Relaxed surfaces of Mo2Ti4Si5 (Ibam)

Miller indices refer to the conventional cell with roughly a = 7.8 Å, b = 16.6 Å, c = 5.1 Å. A slab's termination, or an adsorbate's site, needn't be the most stable one. Unless it was free, the lattice is the bulk crystal's, which may come from another functional.

A (010) slab (16 Mo, 40 Si and 32 Ti atoms), relaxed in r2SCAN:
88
Lattice="5.078 0 0 0 15.5019 0 0 0 31.1397" pbc="T T F"
Si 1.27 0 7.678
Si 3.809 0 7.678
Ti 0 2.113 8.323
Si 2.539 3.223 8.261
Si 0 4.741 8.304
Si 2.539 10.761 8.304
Si 0 12.279 8.261
Ti 2.539 13.389 8.323
Ti 2.539 5.83 8.399
Ti 0 9.672 8.399
Ti 2.539 1.027 9.76
Ti 0 6.847 9.829
Ti 2.539 8.655 9.829
Ti 0 14.475 9.76
Mo 1.27 3.897 10.446
Mo 3.809 3.897 10.446
Mo 1.269 11.605 10.446
Mo 3.809 11.605 10.446
Si 0 1.576 10.813
Si 2.539 6.189 10.841
Si 0 9.313 10.841
Si 2.539 13.926 10.813
Si 2.539 2.333 12.062
Si 0 5.423 12.08
Si 2.539 10.079 12.08
Si 0 13.169 12.062
Mo 1.27 0 12.441
Mo 3.809 0 12.441
Mo 1.27 7.751 12.471
Mo 3.809 7.751 12.471
Ti 0 3.006 13.229
Ti 2.539 4.744 13.227
Ti 0 10.758 13.227
Ti 2.539 12.496 13.229
Si 0 0.677 14.524
Ti 2.539 1.909 14.514
Ti 0 5.842 14.515
Si 2.539 7.069 14.537
Si 0 8.433 14.537
Ti 2.539 9.66 14.515
Ti 0 13.593 14.514
Si 2.539 14.825 14.524
Si 1.27 3.874 15.57
Si 3.809 3.874 15.57
Si 1.27 11.628 15.57
Si 3.809 11.628 15.57
Si 2.539 0.677 16.616
Ti 0 1.909 16.625
Ti 2.539 5.842 16.624
Si 0 7.069 16.603
Si 2.539 8.433 16.603
Ti 0 9.66 16.624
Ti 2.539 13.593 16.625
Si 0 14.825 16.616
Ti 2.539 3.006 17.91
Ti 0 4.744 17.913
Ti 2.539 10.758 17.913
Ti 0 12.496 17.91
Mo 1.27 0 18.699
Mo 3.809 0 18.699
Mo 1.27 7.751 18.669
Mo 3.809 7.751 18.669
Si 0 2.333 19.078
Si 2.539 5.423 19.06
Si 0 10.079 19.06
Si 2.539 13.169 19.078
Si 2.539 1.576 20.327
Si 0 6.189 20.299
Si 2.539 9.313 20.299
Si 0 13.926 20.327
Mo 1.269 3.897 20.693
Mo 3.809 3.897 20.693
Mo 1.27 11.605 20.693
Mo 3.809 11.605 20.693
Ti 2.539 6.847 21.311
Ti 0 8.655 21.311
Ti 0 1.027 21.379
Ti 2.539 14.475 21.379
Ti 0 5.83 22.74
Ti 2.539 9.672 22.74
Ti 2.539 2.113 22.817
Si 2.539 4.741 22.836
Si 0 10.761 22.836
Ti 0 13.389 22.817
Si 0 3.223 22.879
Si 2.539 12.279 22.879
Si 1.27 0 23.461
Si 3.809 0 23.461

A (010) slab (8 Mo, 20 Si and 16 Ti atoms), relaxed in r2SCAN with the first 18 atoms held:
44
Lattice="5.078 0 0 0 7.751 0 0 0 30.1004" pbc="T T F"
Si 2.539 2.313 12.06
Si 0 5.438 12.06
Mo 1.27 0 12.457
Mo 3.809 0 12.457
Ti 0 3.008 13.249
Ti 2.539 4.743 13.249
Si 0 0.682 14.531
Ti 2.539 1.908 14.51
Ti 0 5.843 14.51
Si 2.539 7.069 14.531
Si 1.27 3.875 15.57
Si 3.809 3.875 15.57
Si 2.539 0.682 16.609
Ti 0 1.908 16.63
Ti 2.539 5.843 16.63
Si 0 7.069 16.609
Ti 2.539 3.008 17.891
Ti 0 4.743 17.891
Si 1.27 0 7.679
Si 3.809 0 7.679
Ti 0 2.084 8.324
Si 2.539 3.035 8.285
Si 0 4.716 8.285
Ti 2.539 5.667 8.324
Ti 2.539 0.946 9.818
Ti 0 6.805 9.818
Mo 1.27 3.875 10.43
Mo 3.809 3.875 10.43
Si 0 1.579 10.835
Si 2.539 6.172 10.835
Mo 1.27 0 18.683
Mo 3.809 0 18.683
Si 0 2.334 19.063
Si 2.539 5.417 19.063
Si 2.539 1.561 20.313
Si 0 6.19 20.313
Mo 1.27 3.875 20.693
Mo 3.809 3.875 20.693
Ti 0 0.937 21.327
Ti 2.539 6.814 21.327
Ti 2.539 2.021 22.737
Ti 0 5.73 22.737
Si 0 3.103 22.857
Si 2.539 4.648 22.857

A (001) slab (20 Mo, 50 Si and 40 Ti atoms), relaxed in r2SCAN:
110
Lattice="7.751 0 0 0 16.4397 0 0 0 27.3951" pbc="T T F"
Mo 7.594 5.008 7.442
Mo 3.695 3.196 7.452
Si 7.749 -0.001 7.555
Si 0.673 7.155 8.343
Si 4.527 1.07 8.451
Si 1.476 3.52 8.544
Si 5.355 4.702 8.475
Ti 1.957 1.078 8.649
Si 7.084 9.256 8.64
Ti 6.784 2.299 8.74
Ti 5.84 7.152 8.699
Ti 5.835 15.365 8.742
Ti 2.896 5.825 8.841
Ti 1.956 9.266 8.791
Si 2.406 11.712 8.775
Si 6.271 12.912 8.808
Ti 0.885 14.212 8.827
Si 3.217 15.425 8.776
Ti 4.806 10.518 8.913
Mo 0.106 11.292 9.745
Mo 3.97 13.339 9.75
Mo 3.85 3.131 9.837
Mo 7.721 5.12 9.824
Si 3.897 8.189 9.886
Si 0.019 0.034 9.956
Si 3.192 1.044 11.136
Ti 1.905 7.16 11.146
Si 7.068 7.176 11.148
Si 1.61 12.902 11.14
Ti 5.776 1.068 11.18
Ti 0.861 2.338 11.17
Si 6.169 3.525 11.169
Si 2.287 4.698 11.209
Ti 4.739 5.882 11.15
Si 0.687 9.268 11.172
Ti 5.851 9.281 11.216
Ti 3.049 10.514 11.228
Si 5.492 11.761 11.188
Ti 6.934 14.164 11.232
Si 4.558 15.395 11.165
Ti 1.974 15.376 11.253
Mo 3.868 3.107 12.443
Mo 7.739 5.114 12.443
Si 3.879 8.194 12.429
Mo 0.019 11.332 12.403
Mo 3.885 13.337 12.402
Si 0 0.031 12.45
Si 4.559 1.038 13.698
Ti 1.98 1.062 13.698
Ti 6.869 2.345 13.698
Si 1.554 3.507 13.698
Si 5.428 4.715 13.698
Ti 2.988 5.886 13.698
Si 0.676 7.185 13.698
Ti 5.85 7.163 13.698
Ti 1.918 9.277 13.698
Si 7.082 9.272 13.698
Ti 4.764 10.537 13.698
Si 2.335 11.729 13.698
Si 6.207 12.936 13.698
Ti 0.884 14.12 13.698
Si 3.195 15.393 13.698
Ti 5.785 15.386 13.698
Si 0 0.031 14.945
Mo 3.868 3.107 14.953
Mo 7.739 5.114 14.952
Si 3.879 8.194 14.966
Mo 0.019 11.332 14.992
Mo 3.885 13.337 14.994
Ti 1.974 15.376 16.142
Ti 5.776 1.068 16.216
Ti 0.861 2.338 16.225
Si 6.169 3.525 16.226
Si 2.287 4.698 16.186
Ti 4.739 5.882 16.245
Ti 1.905 7.16 16.249
Si 7.068 7.176 16.247
Si 0.687 9.268 16.223
Ti 5.851 9.281 16.179
Ti 3.049 10.514 16.168
Si 5.492 11.761 16.207
Ti 6.934 14.164 16.163
Si 4.558 15.395 16.23
Si 3.192 1.044 16.259
Si 1.61 12.902 16.255
Si 0.019 0.034 17.439
Si 3.897 8.189 17.509
Mo 3.85 3.131 17.558
Mo 7.721 5.12 17.571
Mo 0.106 11.292 17.65
Mo 3.97 13.339 17.645
Ti 4.806 10.518 18.482
Ti 2.896 5.825 18.554
Ti 1.956 9.266 18.605
Si 2.406 11.712 18.62
Si 6.271 12.912 18.587
Ti 0.885 14.212 18.568
Si 3.217 15.425 18.619
Ti 1.957 1.078 18.746
Ti 6.784 2.299 18.655
Ti 5.84 7.152 18.696
Ti 5.835 15.365 18.653
Si 7.084 9.256 18.756
Si 4.527 1.07 18.944
Si 1.476 3.52 18.851
Si 5.355 4.702 18.92
Si 0.673 7.155 19.052
Si 7.749 -0.001 19.84
Mo 3.695 3.196 19.943
Mo 7.594 5.008 19.953

A (110) slab (8 Mo, 20 Si and 16 Ti atoms), relaxed in r2SCAN:
44
Lattice="5.078 0 0 2.539 9.0877 0 0 0 28.3748" pbc="T T F"
Si 2.539 0.039 7.311
Si 5.078 2.556 8.028
Si 2.539 6.672 8.14
Ti 5.078 0.065 8.174
Mo 3.82 4.622 8.729
Mo 6.336 4.622 8.729
Ti 2.539 1.979 8.908
Ti 5.078 7.216 8.949
Si 3.806 9.058 10.514
Si 6.35 9.058 10.514
Ti 5.078 2.488 10.632
Si 2.539 3.87 10.734
Si 5.078 5.356 10.818
Ti 2.539 6.615 10.864
Ti 2.539 1.718 11.981
Ti 5.078 7.42 12.443
Ti 2.539 8.99 12.798
Mo 1.257 4.492 12.907
Mo 3.821 4.492 12.907
Si 5.078 2.322 13.189
Si 2.539 6.598 13.569
Si 2.539 0.429 14.029
Si 2.539 2.877 14.346
Si 5.078 5.795 14.806
Si 5.078 0.983 15.186
Mo 3.796 7.901 15.468
Mo 6.36 7.901 15.468
Ti 5.078 3.404 15.577
Ti 2.539 4.973 15.932
Ti 2.539 1.588 16.393
Ti 5.078 5.778 17.511
Si 2.539 7.037 17.557
Si 5.078 8.523 17.641
Ti 5.078 0.818 17.742
Si 1.267 3.335 17.861
Si 3.811 3.335 17.861
Ti 2.539 5.177 19.426
Ti 2.539 1.326 19.467
Mo 3.797 7.771 19.646
Mo 6.359 7.771 19.646
Ti 5.078 3.24 20.201
Si 5.078 5.721 20.235
Si 5.078 0.749 20.347
Si 2.539 3.267 21.064

A (101) slab (12 Mo, 30 Si and 24 Ti atoms), relaxed in r2SCAN with the first 24 atoms held:
66
Lattice="9.2663 0 0 -4.6331 8.2199 0 0 0 27.341" pbc="T T F"
Si 6.595 1.039 11.496
Ti 2.117 2.321 11.598
Si -1.935 4.71 11.978
Si 0.696 0 12.184
Mo 5.329 3.113 12.184
Mo 0.696 5.107 12.184
Ti -1.596 7.16 12.2
Ti 2.987 7.16 12.168
Si 3.326 4.71 12.39
Ti -0.726 2.321 12.77
Si 4.063 1.039 12.872
Si 0.57 7.181 13.62
Ti 5.359 5.899 13.721
Si 1.307 3.51 14.102
Si 8.571 0 14.308
Ti 1.646 1.06 14.324
Ti 6.229 1.06 14.291
Mo 3.937 3.113 14.308
Mo -0.696 5.107 14.308
Si 6.568 3.51 14.513
Ti 2.516 5.899 14.894
Si -1.962 7.181 14.996
Si 3.812 1.039 15.743
Ti -0.666 2.321 15.845
Si 1.056 4.559 7.734
Ti 4.911 2.437 7.764
Si 3.307 0.127 7.856
Mo -1.063 3.2 8.035
Mo 3.586 4.953 7.977
Ti -3.725 7.258 7.983
Si 6.132 4.765 8.066
Ti 0.97 7.137 8.077
Si 6.975 1.024 8.342
Ti 2.079 2.346 8.728
Si 3.302 7.166 9.191
Ti -1.122 5.876 9.43
Ti -0.311 1.046 10.047
Mo 6.774 3.089 10.006
Si 4.098 3.515 9.97
Si -2.578 8.204 10.037
Ti 4.406 1.04 10.078
Mo 2.148 5.124 10.052
Si 0.136 3.509 10.263
Ti 5.269 5.931 10.645
Si 0.792 7.165 10.751
Si 4.512 4.698 16.244
Si 7.198 0.021 16.445
Mo 2.493 3.099 16.422
Ti 0.233 7.159 16.388
Ti 4.953 7.169 16.428
Mo -2.124 5.133 16.452
Si 0.557 4.699 16.583
Ti 5.735 2.314 17.042
Si 1.315 1.05 17.192
Ti 2.616 5.96 17.859
Si -2.256 7.196 18.076
Si -1.451 3.491 18.317
Ti 3.576 1.128 18.52
Mo 5.726 5.044 18.507
Ti 8.241 0.981 18.577
Mo 1.074 3.183 18.61
Si 3.664 3.652 18.612
Si 1.22 8.116 18.628
Ti -0.245 5.807 18.806
Si 4.691 7.101 19.213
Si 1.313 0.97 19.726
